Relaxed surfaces of Ra2SnO4 (I4/mmm)

Miller indices refer to the conventional cell with roughly a = 4.2 Å, c = 13.8 Å. A slab's termination, or an adsorbate's site, needn't be the most stable one. Unless it was free, the lattice is the bulk crystal's, which may come from another functional.

A (323) slab (80 O, 40 Ra and 20 Sn atoms), relaxed in r2SCAN with the first 50 atoms held:
140
Lattice="11.2776 0 0 -1.0877 19.1141 0 0 0 27.3628" pbc="T T F"
Ra 2.964 5.527 11.911
Ra 2.42 15.084 11.911
O 1.182 0.532 11.982
Sn 6.549 5.311 11.982
O 0.638 10.089 11.982
Sn 6.005 14.868 11.982
Ra 10.134 5.095 12.053
Ra 9.59 14.652 12.053
O 5.293 3.757 12.492
O 3.003 8.364 12.548
O 4.749 13.314 12.492
O 2.459 17.921 12.548
O 1.256 3.413 12.605
O 0.712 12.971 12.605
Ra 7.693 2.076 13.044
Ra 7.149 11.633 13.044
Sn 0 1.86 13.115
O 5.367 6.638 13.115
Sn -0.544 11.417 13.115
O 4.823 16.196 13.115
Ra 3.585 1.644 13.186
Ra 3.041 11.201 13.186
O 10.022 0.306 13.625
O 9.478 9.863 13.625
O 7.731 4.913 13.681
O 5.441 9.52 13.738
O 7.187 14.47 13.681
O 4.897 19.077 13.738
O 10.095 3.188 14.248
Sn 4.185 7.966 14.248
Ra 0.6 8.182 14.177
O 9.552 12.745 14.248
Sn 3.641 17.523 14.248
Ra 0.056 17.739 14.177
Ra 7.769 7.75 14.319
Ra 7.226 17.307 14.319
O 1.182 1.462 14.814
O 2.929 6.413 14.758
O 0.638 11.019 14.814
O 2.385 15.97 14.758
O 10.169 6.069 14.871
O 9.625 15.626 14.871
Ra 5.329 4.731 15.31
Ra 4.785 14.288 15.31
Sn 8.913 4.515 15.381
O 3.003 9.294 15.381
Sn 8.369 14.072 15.381
O 2.459 18.851 15.381
Ra 1.22 4.3 15.452
Ra 0.677 13.857 15.452
O 6.953 13.052 8.235
O 8.599 16.924 8.419
Ra 0.543 6.619 8.479
O 9.48 7.423 8.53
Ra 7.837 5.802 8.637
Sn 4.077 5.992 8.65
Ra 7.447 15.153 8.642
Sn 3.553 15.588 8.626
Ra 0.019 16.07 8.588
O 10.049 1.397 8.741
O 9.538 11.041 8.713
O 2.902 4.436 9.127
O 2.265 14.117 9.098
O 9.925 4.294 9.218
O 0.733 9.162 9.224
O 0.151 18.66 9.231
O 9.621 13.911 9.374
Ra 1.155 2.251 9.522
Ra 0.587 11.874 9.576
O 3.137 7.409 9.731
Sn 8.362 12.228 9.739
Ra 4.745 12.326 9.709
Sn 8.96 2.606 9.824
Ra 5.244 2.768 9.78
O 2.611 16.991 9.751
O 4.895 15.199 10.148
O 5.399 5.666 10.197
O 7.484 1.255 10.273
O 6.966 10.82 10.333
O 3.717 0.835 10.51
O 3.192 10.358 10.519
Ra 9.527 9.037 10.575
Ra 9.002 18.553 10.604
O 7.644 3.955 10.784
Sn 1.875 8.805 10.828
Sn 1.333 18.361 10.821
O 7.205 13.595 10.897
Ra 4.903 18.138 10.949
Ra 5.435 8.607 10.977
O 0.67 7.129 11.267
O 0.121 16.683 11.271
O 7.768 6.822 11.388
O 7.213 16.418 11.403
O 10.064 2.312 11.501
O 9.523 11.874 11.477
O 5.395 7.51 15.886
O 4.855 17.071 15.862
O 7.705 2.965 15.96
O 7.15 12.561 15.974
O 3.52 2.7 16.092
O 2.971 12.254 16.096
Ra 10.015 1.245 16.414
Ra 9.483 10.777 16.386
Sn 2.307 1.022 16.542
O 7.714 5.789 16.465
Sn 1.766 10.578 16.535
O 7.274 15.428 16.579
Ra 5.916 0.83 16.758
O 0.449 9.026 16.844
Ra 5.391 10.346 16.788
O -0.077 18.549 16.853
O 7.952 8.564 17.03
O 7.435 18.129 17.09
O 10.024 4.185 17.215
O 9.52 13.717 17.166
Sn 5.959 16.778 17.539
O 1.03 2.392 17.612
Sn 6.556 7.155 17.624
O 0.504 11.974 17.632
Ra 9.674 16.615 17.583
Ra 10.173 7.057 17.653
Ra 3.054 7.509 17.787
Ra 2.486 17.132 17.841
O 5.298 5.472 17.989
O 3.49 0.723 18.132
O 2.908 10.221 18.139
O 4.993 15.09 18.145
O 0.739 14.947 18.236
O 1.376 5.267 18.265
O 4.87 17.987 18.622
Sn 0.088 3.796 18.737
Ra 7.471 4.23 18.721
O 5.38 8.342 18.65
Sn -0.436 13.391 18.713
Ra 7.082 13.582 18.725
Ra 3.622 3.313 18.774
O 5.438 11.961 18.833
O 6.319 2.459 18.944
Ra 3.098 12.765 18.884
O 7.965 6.331 19.128

A (323) slab (80 O, 40 Ra and 20 Sn atoms), relaxed in r2SCAN with the first 50 atoms held:
140
Lattice="11.2776 0 0 -1.0877 19.1141 0 0 0 27.3628" pbc="T T F"
Ra 2.964 5.527 11.911
Ra 2.42 15.084 11.911
O 1.182 0.532 11.982
Sn 6.549 5.311 11.982
O 0.638 10.089 11.982
Sn 6.005 14.868 11.982
Ra 10.134 5.095 12.053
Ra 9.59 14.652 12.053
O 5.293 3.757 12.492
O 3.003 8.364 12.548
O 4.749 13.314 12.492
O 2.459 17.921 12.548
O 1.256 3.413 12.605
O 0.712 12.971 12.605
Ra 7.693 2.076 13.044
Ra 7.149 11.633 13.044
Sn 0 1.86 13.115
O 5.367 6.638 13.115
Sn -0.544 11.417 13.115
O 4.823 16.196 13.115
Ra 3.585 1.644 13.186
Ra 3.041 11.201 13.186
O 10.022 0.306 13.625
O 9.478 9.863 13.625
O 7.731 4.913 13.681
O 5.441 9.52 13.738
O 7.187 14.47 13.681
O 4.897 19.077 13.738
O 10.095 3.188 14.248
Sn 4.185 7.966 14.248
Ra 0.6 8.182 14.177
O 9.552 12.745 14.248
Sn 3.641 17.523 14.248
Ra 0.056 17.739 14.177
Ra 7.769 7.75 14.319
Ra 7.226 17.307 14.319
O 1.182 1.462 14.814
O 2.929 6.413 14.758
O 0.638 11.019 14.814
O 2.385 15.97 14.758
O 10.169 6.069 14.871
O 9.625 15.626 14.871
Ra 5.329 4.731 15.31
Ra 4.785 14.288 15.31
Sn 8.913 4.515 15.381
O 3.003 9.294 15.381
Sn 8.369 14.072 15.381
O 2.459 18.851 15.381
Ra 1.22 4.3 15.452
Ra 0.677 13.857 15.452
O 6.99 12.845 8.228
O 8.855 16.935 8.404
Ra 0.534 6.622 8.477
O 9.478 7.427 8.534
Ra 0.019 16.061 8.537
Ra 7.826 5.804 8.644
Sn 4.065 5.99 8.648
Ra 7.378 15.201 8.571
Sn 3.55 15.586 8.647
O 10.061 1.436 8.714
O 9.554 11.022 8.735
O 2.895 4.433 9.126
O 2.296 14.093 9.104
O 9.932 4.307 9.225
O 0.738 9.164 9.225
O 0.176 18.679 9.223
O 9.608 13.896 9.366
Ra 1.162 2.263 9.539
Ra 0.589 11.886 9.598
O 3.125 7.404 9.729
Sn 8.332 12.234 9.711
Ra 4.782 12.314 9.684
Sn 8.964 2.616 9.824
Ra 5.246 2.763 9.77
O 2.624 17 9.756
O 7.492 1.258 10.238
O 5.392 5.659 10.19
O 4.891 15.218 10.157
O 7.001 10.771 10.392
O 3.717 0.84 10.516
O 3.2 10.348 10.526
Ra 9.518 9.043 10.582
Ra 8.996 18.531 10.551
O 7.639 3.955 10.776
Sn 1.875 8.806 10.829
Sn 1.337 18.362 10.824
O 7.197 13.575 10.925
Ra 5.437 8.604 10.973
Ra 4.917 18.14 10.967
O 0.673 7.13 11.27
O 0.129 16.693 11.266
O 7.765 6.816 11.374
O 10.068 2.32 11.497
O 9.536 11.872 11.47
O 7.202 16.443 11.452
O 7.716 2.941 15.911
O 5.382 7.512 15.892
O 4.85 17.063 15.866
O 7.154 12.567 15.988
O 3.512 2.69 16.097
O 2.968 12.253 16.092
Ra 10.002 1.243 16.396
O 7.722 5.809 16.438
Ra 9.482 10.779 16.39
Sn 2.304 1.021 16.538
Sn 1.766 10.577 16.534
O 7.279 15.428 16.587
Ra 5.922 0.852 16.812
O 0.441 9.035 16.837
Ra 5.4 10.34 16.781
O -0.076 18.544 16.846
O 7.918 8.612 16.971
O 7.426 18.126 17.125
O 10.027 4.165 17.206
O 9.527 13.724 17.172
Sn 5.954 16.767 17.539
O 1.017 2.383 17.607
O 0.516 11.979 17.633
Ra 9.672 16.621 17.593
Sn 6.586 7.15 17.652
Ra 10.137 7.069 17.678
Ra 3.052 7.498 17.765
Ra 2.479 17.121 17.824
O 5.31 5.487 17.997
O 3.464 0.704 18.14
O 2.903 10.219 18.138
O 4.986 15.076 18.138
O 0.746 14.951 18.237
O 1.345 5.29 18.259
O 5.365 8.361 18.628
O 4.858 17.947 18.649
Sn 0.091 3.797 18.716
Sn -0.424 13.393 18.715
Ra 7.092 13.579 18.719
Ra 3.622 3.322 18.826
Ra 7.54 4.183 18.792
O 5.441 11.956 18.829
Ra 3.107 12.761 18.886
O 6.064 2.448 18.959
O 7.929 6.538 19.135

A (116) slab (48 O, 24 Ra and 12 Sn atoms), relaxed in r2SCAN:
84
Lattice="11.2776 0 0 0 11.925 0 0 0 26.8162" pbc="T T F"
Sn 11.224 0 8.11
Ra 7.835 5.962 8.228
Ra 7.479 0 8.278
O 7.388 2.882 8.336
O 7.388 9.043 8.336
O 10.014 1.441 8.779
O 10.014 10.484 8.779
O 9.913 4.435 8.89
O 9.913 7.49 8.89
Ra 0.944 3.413 9.4
Ra 0.944 8.512 9.4
O 1.275 0 9.568
Sn 8.848 2.964 9.747
Sn 8.848 8.961 9.747
O 5.391 0 10.003
Ra 5.335 3.033 10.028
O 1.252 5.962 9.989
O 5.396 5.962 9.99
Ra 5.335 8.892 10.028
O 7.786 1.465 10.763
O 7.725 4.436 10.778
O 7.725 7.489 10.778
O 7.786 10.46 10.763
O 10.274 2.923 11.298
Ra 10.109 5.962 11.312
O 10.274 9.002 11.298
Ra 10.133 0 11.401
Sn 6.577 5.962 11.639
Ra 3.011 0 11.663
Sn 6.568 0 11.667
O 2.924 2.979 11.738
O 2.924 8.946 11.738
Ra 3.039 5.962 11.806
O 5.381 1.504 12.518
O 5.382 4.44 12.516
O 5.382 7.485 12.516
O 5.381 10.421 12.518
O 7.814 0 13.294
Ra 7.749 2.992 13.251
O 7.792 5.962 13.282
Ra 7.749 8.933 13.251
Sn 4.185 2.964 13.408
Sn 4.185 8.961 13.408
O 0.555 0 13.522
O 0.577 5.962 13.534
Ra 0.621 2.992 13.565
Ra 0.621 8.933 13.565
O 2.989 1.504 14.298
O 2.987 4.44 14.3
O 2.987 7.485 14.3
O 2.989 10.421 14.298
Ra 5.331 5.962 15.01
Sn 1.802 0 15.149
O 5.445 2.979 15.078
O 5.445 8.946 15.078
Ra 5.359 0 15.154
Sn 1.792 5.962 15.177
Ra 9.514 0 15.415
O 9.373 2.923 15.518
Ra 9.538 5.962 15.505
O 9.373 9.002 15.518
O 0.645 4.436 16.038
O 0.645 7.489 16.038
O 0.583 1.465 16.053
O 0.583 10.46 16.053
O 2.978 0 16.813
Ra 3.035 3.033 16.788
O 2.973 5.962 16.826
O 7.118 5.962 16.827
Ra 3.035 8.892 16.788
Sn 10.799 2.964 17.07
Sn 10.799 8.961 17.07
O 7.094 0 17.248
Ra 7.425 3.413 17.417
Ra 7.425 8.512 17.417
O 9.734 4.435 17.926
O 9.734 7.49 17.926
O 9.634 1.441 18.037
O 9.634 10.484 18.037
Ra 0.89 0 18.538
O 0.982 2.882 18.48
O 0.982 9.043 18.48
Ra 0.535 5.962 18.588
Sn 8.423 0 18.707

A (111) slab (64 O, 32 Ra and 16 Sn atoms), relaxed in r2SCAN with the first 42 atoms held:
112
Lattice="5.9625 0 0 0 28.1186 0 0 0 27.5738" pbc="T T F"
O 0 4.066 11.893
Ra 2.981 4.123 11.905
O 2.981 18.126 11.893
Ra 0 18.183 11.905
Sn 0 6.081 12.33
O 1.491 13.111 12.33
O 4.472 13.111 12.33
Sn 2.981 20.141 12.33
O 1.491 27.17 12.33
O 4.472 27.17 12.33
Ra 2.981 8.039 12.755
O 0 8.096 12.767
Ra 0 22.099 12.755
O 2.981 22.156 12.767
O 2.981 10.78 13.35
O 0 24.839 13.35
Ra 0 10.837 13.362
Ra 2.981 24.896 13.362
O 1.491 5.765 13.787
O 4.472 5.765 13.787
Sn 2.981 12.795 13.787
O 1.491 19.825 13.787
O 4.472 19.825 13.787
Sn 0 26.854 13.787
Ra 2.981 0.694 14.212
O 0 0.751 14.224
Ra 0 14.753 14.212
O 2.981 14.81 14.224
O 2.981 3.434 14.806
Ra 0 3.491 14.819
O 0 17.494 14.806
Ra 2.981 17.551 14.819
Sn 2.981 5.449 15.244
O 1.491 12.479 15.244
O 4.472 12.479 15.244
Sn 0 19.508 15.244
O 1.491 26.538 15.244
O 4.472 26.538 15.244
Ra 0 7.407 15.668
O 2.981 7.464 15.681
O 0 21.523 15.681
Ra 2.981 21.466 15.668
Sn 0.018 0.064 8.026
O 1.27 6.925 8.238
O 4.215 21.027 8.242
Ra 0.062 15.728 8.442
Ra 2.996 1.981 8.53
O 0.056 2.058 8.493
O 2.798 16.468 8.671
Ra 2.969 18.833 8.886
O 3.105 4.683 9.028
Ra 5.954 4.759 8.95
O 0.161 18.833 8.981
O 1.468 27.76 9.421
O 4.513 27.796 9.42
Sn 2.817 6.682 9.461
O 1.454 13.713 9.47
O 4.529 13.71 9.479
Sn 5.801 20.751 9.469
O 3.161 8.642 9.8
Ra 5.951 8.741 9.8
O 0.14 22.73 9.775
Ra 2.957 22.785 9.817
Ra 2.992 11.603 10.227
Ra 0.004 25.474 10.478
O 0.038 11.287 10.618
O 3.004 25.398 10.567
O 4.542 6.389 10.763
O 1.563 20.518 10.77
Sn 2.988 27.411 10.829
Sn 0.007 13.358 10.867
O 1.559 6.353 11.016
O 4.531 20.462 11.009
O 2.978 1.374 11.144
Ra 2.989 15.341 11.178
O 0.001 15.477 11.261
Ra 0.005 1.303 11.378
Ra 2.987 10.227 16.196
O 2.983 24.172 16.313
O 5.959 10.156 16.43
Ra 0.007 24.308 16.395
O 4.541 5.178 16.558
O 1.549 19.188 16.565
Sn 0.007 12.238 16.744
Sn 2.988 26.291 16.706
O 1.561 5.142 16.81
O 4.544 19.131 16.804
O 3.019 0.244 16.955
O 0.023 14.251 17.007
Ra 2.986 14.175 17.096
Ra 0.011 28.046 17.346
Ra 2.969 2.79 17.774
O 0.18 2.889 17.774
O 3.121 16.919 17.799
Ra 5.938 16.864 17.757
Sn 5.798 4.848 18.113
Sn 2.82 18.898 18.105
O 1.547 25.939 18.094
O 4.436 25.936 18.104
O 1.531 11.853 18.154
O 4.449 11.889 18.153
O 0.124 6.847 18.546
Ra 2.973 6.772 18.624
O 3.142 20.816 18.593
Ra 5.951 20.816 18.688
O 5.779 23.182 18.903
Ra 0.015 9.55 19.044
O 3.037 9.473 19.081
Ra 3.043 23.921 19.132
O 4.252 4.606 19.336
O 1.234 18.622 19.332
Sn 2.999 11.467 19.548

A (114) slab (40 O, 20 Ra and 10 Sn atoms), relaxed in r2SCAN with the first 24 atoms held:
70
Lattice="9.5725 0 0 -3.7139 11.3319 0 0 0 27.1774" pbc="T T F"
Ra 7.296 5.529 11.525
Ra 5.439 11.195 11.525
O 8.267 2.709 11.563
O 6.41 8.375 11.563
Sn 4.002 4.449 12.463
Sn 2.145 10.115 12.463
O 1.594 0.522 13.363
Ra 0.707 3.369 13.401
O -0.263 6.188 13.363
Ra -1.15 9.035 13.401
O 3.537 2.728 13.589
O 2.609 5.561 13.589
O 1.68 8.394 13.589
O 0.752 11.227 13.589
Ra 6.368 2.087 13.776
O 5.481 4.934 13.814
Ra 4.511 7.753 13.776
O 3.624 10.6 13.814
Sn 3.073 1.007 14.714
Sn 1.216 6.673 14.714
O 8.381 2.747 15.614
O 6.524 8.413 15.614
Ra 7.494 5.593 15.653
Ra 5.637 11.259 15.653
Sn 0.056 -0.001 8.114
Ra 4.696 4.669 8.85
O 5.256 1.61 9.009
O 3.295 7.447 9.027
Ra 2.499 10.247 8.97
O 8.241 1.086 9.092
O 5.324 9.652 9.062
Ra 0.192 3.643 9.243
O 7.197 3.891 9.166
O 6.226 6.796 9.155
O 1.573 0.366 9.321
Ra -1.453 8.524 9.251
O -0.305 6.179 9.74
Sn 6.764 2.218 10.195
Sn 4.89 7.88 10.189
Ra 3.467 1.177 11.047
O 2.498 3.97 11.086
O 0.7 9.626 11.05
Ra 1.697 6.804 11.16
O 6.381 0.472 11.331
O 3.582 9.065 11.348
O 5.371 3.334 11.353
O 4.475 6.159 11.368
O 1.703 2.121 15.824
O 0.694 4.984 15.846
O -0.221 7.723 15.829
O -1.114 10.629 15.809
Ra 1.664 9.984 16.017
O 4.577 1.486 16.091
Ra 3.608 4.279 16.13
O 2.661 7.162 16.127
Sn 0.311 3.238 16.983
Sn -1.529 8.908 16.989
O 3.666 10.609 17.438
Ra 6.883 1.813 17.934
O 5.501 5.09 17.857
Ra 4.814 8.264 17.927
O -0.123 1.565 18.012
O -2.865 9.992 18.022
O -1.166 4.37 18.085
O -1.963 7.136 18.116
O 1.819 3.846 18.169
Ra 0.862 6.541 18.208
O 0.066 9.341 18.15
Ra 2.379 0.787 18.328
Sn 7.019 5.457 19.064
